Relaxed structures from a DFT study of CHNH2 adsorbed on Cu(111)

They can include metastable forms and reference structures, such as a clean host or a free molecule. Learned potentials proposed many of the starting structures, and made any amorphous part.

A slab (CCu64H3N), relaxed in rev-vdW-DF2 with the first 32 atoms held:
69
Lattice="10.2041 0 0 -5.102 8.837 0 0 0 22.5" pbc="T T F"
Cu 1.276 0.736 6
Cu 3.826 0.736 6
Cu 6.378 0.736 6
Cu 8.929 0.736 6
Cu 0 2.946 6
Cu 2.551 2.946 6
Cu 5.102 2.946 6
Cu 7.653 2.946 6
Cu -1.276 5.155 6
Cu 1.275 5.155 6
Cu 3.826 5.155 6
Cu 6.378 5.155 6
Cu -2.551 7.364 6
Cu 0 7.364 6
Cu 2.551 7.364 6
Cu 5.102 7.364 6
Cu 0 0 8.083
Cu 2.551 0 8.083
Cu 5.102 0 8.083
Cu 7.653 0 8.083
Cu -1.276 2.209 8.083
Cu 1.275 2.209 8.083
Cu 3.826 2.209 8.083
Cu 6.378 2.209 8.083
Cu -2.551 4.418 8.083
Cu 0 4.418 8.083
Cu 2.551 4.418 8.083
Cu 5.102 4.418 8.083
Cu -3.827 6.628 8.083
Cu -1.276 6.628 8.083
Cu 1.276 6.628 8.083
Cu 3.826 6.628 8.083
Cu 2.521 1.492 10.149
Cu -1.306 3.701 10.143
Cu 1.241 3.7 10.149
Cu 3.79 3.699 10.142
Cu 6.345 3.697 10.149
Cu -0.033 5.905 10.139
Cu 2.516 5.907 10.138
Cu 5.067 5.91 10.149
Cu -3.86 8.121 10.15
Cu -1.308 8.124 10.147
Cu 3.793 8.124 10.146
Cu -0.037 1.492 10.15
Cu 5.087 1.48 10.175
Cu 7.601 1.483 10.175
Cu -2.584 5.91 10.152
Cu 1.24 8.139 10.165
Cu 1.234 0.76 12.214
Cu 3.771 0.755 12.214
Cu 8.9 0.76 12.214
Cu -0.037 2.971 12.214
Cu 2.506 2.971 12.211
Cu 5.045 2.997 12.19
Cu 7.628 2.996 12.19
Cu -1.316 5.178 12.219
Cu 1.234 5.179 12.218
Cu 3.783 5.178 12.215
Cu 6.336 5.183 12.215
Cu -2.598 7.386 12.215
Cu -0.057 7.358 12.176
Cu 2.527 7.357 12.175
Cu 5.065 7.386 12.213
Cu 6.337 0.76 12.35
C 6.347 0.798 14.255
H 1.26 7.651 14.697
H 6.344 1.748 14.812
N 1.257 8.604 15.075
H 1.262 8.699 16.091

A slab (CCu64H3N), relaxed in rev-vdW-DF2 with the first 32 atoms held:
69
Lattice="10.2041 0 0 -5.102 8.837 0 0 0 22.5" pbc="T T F"
Cu 1.276 0.736 6
Cu 3.826 0.736 6
Cu 6.378 0.736 6
Cu 8.929 0.736 6
Cu 0 2.946 6
Cu 2.551 2.946 6
Cu 5.102 2.946 6
Cu 7.653 2.946 6
Cu -1.276 5.155 6
Cu 1.275 5.155 6
Cu 3.826 5.155 6
Cu 6.378 5.155 6
Cu -2.551 7.364 6
Cu 0 7.364 6
Cu 2.551 7.364 6
Cu 5.102 7.364 6
Cu 0 0 8.083
Cu 2.551 0 8.083
Cu 5.102 0 8.083
Cu 7.653 0 8.083
Cu -1.276 2.209 8.083
Cu 1.275 2.209 8.083
Cu 3.826 2.209 8.083
Cu 6.378 2.209 8.083
Cu -2.551 4.418 8.083
Cu 0 4.418 8.083
Cu 2.551 4.418 8.083
Cu 5.102 4.418 8.083
Cu -3.827 6.628 8.083
Cu -1.276 6.628 8.083
Cu 1.276 6.628 8.083
Cu 3.826 6.628 8.083
Cu -0.031 1.485 10.137
Cu 2.518 1.496 10.149
Cu 3.796 3.706 10.149
Cu 6.349 3.703 10.148
Cu -0.03 5.909 10.149
Cu -3.86 8.111 10.145
Cu -1.315 8.125 10.131
Cu 1.256 8.123 10.136
Cu 3.799 8.112 10.144
Cu 5.072 1.497 10.154
Cu 7.623 1.491 10.151
Cu -1.304 3.712 10.155
Cu 1.24 3.715 10.157
Cu -2.554 5.899 10.181
Cu 2.49 5.901 10.188
Cu 5.07 5.907 10.153
Cu -0.038 7.462 12.136
Cu 1.242 0.746 12.21
Cu 8.889 0.745 12.214
Cu 3.783 0.775 12.221
Cu 6.344 0.778 12.221
Cu -0.046 2.903 12.162
Cu 2.521 2.97 12.205
Cu 5.065 2.979 12.217
Cu 7.61 2.968 12.21
Cu 3.778 5.18 12.223
Cu 6.35 5.181 12.219
Cu -2.582 7.395 12.205
Cu 2.513 7.403 12.208
Cu 5.067 7.381 12.216
Cu -1.278 5.16 12.332
Cu 1.21 5.193 12.339
C 0.021 4.926 13.957
H 0.05 3.931 14.431
H -0.152 6.851 14.667
N -0.101 5.861 14.914
H -0.184 5.625 15.902

A slab (CCu64H3N), relaxed in rev-vdW-DF2 with the first 32 atoms held:
69
Lattice="10.2041 0 0 -5.102 8.837 0 0 0 22.5" pbc="T T F"
Cu 1.276 0.736 6
Cu 3.826 0.736 6
Cu 6.378 0.736 6
Cu 8.929 0.736 6
Cu 0 2.946 6
Cu 2.551 2.946 6
Cu 5.102 2.946 6
Cu 7.653 2.946 6
Cu -1.276 5.155 6
Cu 1.275 5.155 6
Cu 3.826 5.155 6
Cu 6.378 5.155 6
Cu -2.551 7.364 6
Cu 0 7.364 6
Cu 2.551 7.364 6
Cu 5.102 7.364 6
Cu 0 0 8.083
Cu 2.551 0 8.083
Cu 5.102 0 8.083
Cu 7.653 0 8.083
Cu -1.276 2.209 8.083
Cu 1.275 2.209 8.083
Cu 3.826 2.209 8.083
Cu 6.378 2.209 8.083
Cu -2.551 4.418 8.083
Cu 0 4.418 8.083
Cu 2.551 4.418 8.083
Cu 5.102 4.418 8.083
Cu -3.827 6.628 8.083
Cu -1.276 6.628 8.083
Cu 1.276 6.628 8.083
Cu 3.826 6.628 8.083
Cu -0.039 1.491 10.137
Cu 2.519 1.49 10.14
Cu 5.074 1.493 10.14
Cu 7.619 1.49 10.146
Cu -1.31 3.701 10.143
Cu 6.345 3.7 10.145
Cu -0.034 5.914 10.148
Cu 5.071 5.913 10.149
Cu 3.798 8.119 10.15
Cu 1.242 3.701 10.15
Cu 3.793 3.701 10.153
Cu -2.587 5.928 10.171
Cu 2.518 5.911 10.151
Cu -3.842 8.107 10.172
Cu -1.328 8.109 10.174
Cu 1.238 8.119 10.151
Cu 1.222 0.795 12.173
Cu 3.797 0.791 12.176
Cu 6.34 0.761 12.211
Cu 8.886 0.761 12.208
Cu -0.042 2.968 12.216
Cu 2.51 2.97 12.223
Cu 5.062 2.968 12.22
Cu 7.612 2.966 12.209
Cu -1.297 5.152 12.189
Cu 1.241 5.175 12.215
Cu 3.779 5.175 12.218
Cu 6.317 5.152 12.19
Cu -0.028 7.386 12.213
Cu 2.511 7.388 12.215
Cu 5.048 7.382 12.214
Cu -2.59 7.387 12.353
C -2.624 7.355 14.258
H 2.43 0.502 14.698
H -2.615 6.406 14.816
N -2.659 8.386 15.077
H -2.678 8.292 16.093

A slab (CCu64H3N), relaxed in rev-vdW-DF2 with the first 32 atoms held:
69
Lattice="10.2041 0 0 -5.102 8.837 0 0 0 22.5" pbc="T T F"
Cu 1.276 0.736 6
Cu 3.826 0.736 6
Cu 6.378 0.736 6
Cu 8.929 0.736 6
Cu 0 2.946 6
Cu 2.551 2.946 6
Cu 5.102 2.946 6
Cu 7.653 2.946 6
Cu -1.276 5.155 6
Cu 1.275 5.155 6
Cu 3.826 5.155 6
Cu 6.378 5.155 6
Cu -2.551 7.364 6
Cu 0 7.364 6
Cu 2.551 7.364 6
Cu 5.102 7.364 6
Cu 0 0 8.083
Cu 2.551 0 8.083
Cu 5.102 0 8.083
Cu 7.653 0 8.083
Cu -1.276 2.209 8.083
Cu 1.275 2.209 8.083
Cu 3.826 2.209 8.083
Cu 6.378 2.209 8.083
Cu -2.551 4.418 8.083
Cu 0 4.418 8.083
Cu 2.551 4.418 8.083
Cu 5.102 4.418 8.083
Cu -3.827 6.628 8.083
Cu -1.276 6.628 8.083
Cu 1.276 6.628 8.083
Cu 3.826 6.628 8.083
Cu -0.031 1.479 10.125
Cu 2.515 1.494 10.145
Cu 7.626 1.492 10.148
Cu -0.032 5.911 10.141
Cu -3.858 8.111 10.147
Cu -1.311 8.122 10.143
Cu 1.252 8.122 10.142
Cu 3.797 8.112 10.146
Cu 5.073 1.499 10.152
Cu -1.306 3.716 10.159
Cu 1.24 3.718 10.157
Cu 3.795 3.703 10.151
Cu 6.349 3.704 10.152
Cu -2.555 5.898 10.183
Cu 2.496 5.902 10.18
Cu 5.072 5.906 10.154
Cu -0.038 2.898 12.143
Cu 1.24 0.748 12.213
Cu 8.89 0.747 12.215
Cu 3.782 0.778 12.214
Cu 6.344 0.78 12.217
Cu 2.51 2.97 12.205
Cu 5.062 2.979 12.219
Cu 7.615 2.964 12.206
Cu 3.778 5.178 12.219
Cu 6.352 5.179 12.223
Cu -2.594 7.396 12.21
Cu 2.52 7.398 12.213
Cu 5.064 7.38 12.216
Cu -0.03 7.457 12.155
Cu -1.283 5.172 12.343
Cu 1.202 5.202 12.327
C -0.085 5.448 13.957
H -0.109 6.446 14.425
H 0.075 3.528 14.681
N 0.03 4.521 14.921
H 0.111 4.763 15.908

A slab (CCu64H3N), relaxed in rev-vdW-DF2 with the first 32 atoms held:
69
Lattice="10.2041 0 0 -5.102 8.837 0 0 0 22.5" pbc="T T F"
Cu 1.276 0.736 6
Cu 3.826 0.736 6
Cu 6.378 0.736 6
Cu 8.929 0.736 6
Cu 0 2.946 6
Cu 2.551 2.946 6
Cu 5.102 2.946 6
Cu 7.653 2.946 6
Cu -1.276 5.155 6
Cu 1.275 5.155 6
Cu 3.826 5.155 6
Cu 6.378 5.155 6
Cu -2.551 7.364 6
Cu 0 7.364 6
Cu 2.551 7.364 6
Cu 5.102 7.364 6
Cu 0 0 8.083
Cu 2.551 0 8.083
Cu 5.102 0 8.083
Cu 7.653 0 8.083
Cu -1.276 2.209 8.083
Cu 1.275 2.209 8.083
Cu 3.826 2.209 8.083
Cu 6.378 2.209 8.083
Cu -2.551 4.418 8.083
Cu 0 4.418 8.083
Cu 2.551 4.418 8.083
Cu 5.102 4.418 8.083
Cu -3.827 6.628 8.083
Cu -1.276 6.628 8.083
Cu 1.276 6.628 8.083
Cu 3.826 6.628 8.083
Cu -0.027 1.492 10.143
Cu 5.07 1.495 10.14
Cu 7.625 1.495 10.148
Cu -1.3 3.707 10.138
Cu 6.349 3.707 10.137
Cu -2.582 5.912 10.144
Cu -3.852 8.117 10.136
Cu -1.308 8.117 10.137
Cu 1.244 8.117 10.142
Cu 3.802 8.117 10.148
Cu 2.52 1.517 10.174
Cu 1.262 3.703 10.183
Cu 3.782 3.708 10.179
Cu -0.006 5.899 10.162
Cu 2.521 5.907 10.158
Cu 5.053 5.906 10.168
Cu 1.221 0.734 12.196
Cu 3.808 0.731 12.194
Cu 6.342 0.766 12.212
Cu 8.889 0.769 12.217
Cu -0.073 2.956 12.177
Cu 5.101 2.961 12.171
Cu 7.617 2.976 12.216
Cu -1.318 5.181 12.204
Cu 6.343 5.181 12.206
Cu -2.588 7.383 12.209
Cu -0.048 7.404 12.202
Cu 2.514 7.446 12.18
Cu 5.08 7.41 12.203
Cu 2.518 2.87 12.306
Cu 1.211 5.217 12.304
Cu 3.81 5.234 12.3
C 2.512 4.955 13.753
N 2.525 3.554 14.234
H 2.5 5.691 14.573
H 1.695 3.315 14.787
H 3.357 3.331 14.79
